Crystal record: Ti6Si2CN2 (C2)

This crystal was modelled from Ti6C3N2 (C2/m; itself a constructed crystal) by replacing 66.7% of the C by Si in an ordered pattern.

How was it computed?
We optimised the atoms and lattice with plane-wave r2SCAN in VASP, keeping the symmetry. For comparison we relaxed it with PBEsol (VASP) and the machine-learned potential PET-MAD-S 1.6.

Computing times, on virtual CPUs of a shared AMD EPYC server
Method | k-points | One run
r2SCAN (VASP) | 7×7×6 | 3.4 min on 12 CPUs
PBEsol (VASP) | 7×7×6 | 3.3 min on 4 CPUs
PET-MAD-S 1.6 | n/a | under 1 s on 1 CPU
One run is the wall time to compute the 11-atom cell from scratch, at fixed geometry with those k-points, plus any analysis of its bands, orbitals and charges, which differs between methods.

A machine-learned potential finds that this structure, once disturbed, distorts and gains at least 53 meV per atom. The formation energy's elemental references include diamond-cubic C. The density of states is a broadened average over interpolated bands, and can be 20% or more from the value at the Fermi level itself.

What does the calculation predict?
Property | r2SCAN | PBEsol | PET-MAD-S 1.6
Formation energy (eV/atom) | −0.891 | −0.888 | −0.922
Volume per atom (Å³) | 13.13 | 12.77 | 12.99
Bulk modulus (GPa) | n/a | n/a | 157
Density of states within 0.4 eV of E_F (states/eV per atom) | 0.46 | 0.50 | n/a

It has no band gap in r2SCAN, and the states at the Fermi level are mainly Ti d.

What is known of its stability?
At 0 K, PET-MAD-S 1.6 finds no imaginary vibration at the zone centre.

Where are the atoms?
The crystal is monoclinic (C2). Its primitive cell in fractional coordinates:
a, b, c = 5.698, 5.698, 5.568 Å; α, β, γ = 99.24°, 99.24°, 122.14°
Si 0.0049 0.9951 0
Si 0.6498 0.3502 0
C 0.3352 0.6648 0
N 0.8322 0.1678 0.5
N 0.1715 0.8285 0.5
Ti 0.2188 0.2478 0.7132
Ti 0.7522 0.7812 0.2868
Ti 0.076 0.4374 0.2645
Ti 0.9726 0.5756 0.7354
Ti 0.5626 0.924 0.7355
Ti 0.4244 0.0274 0.2646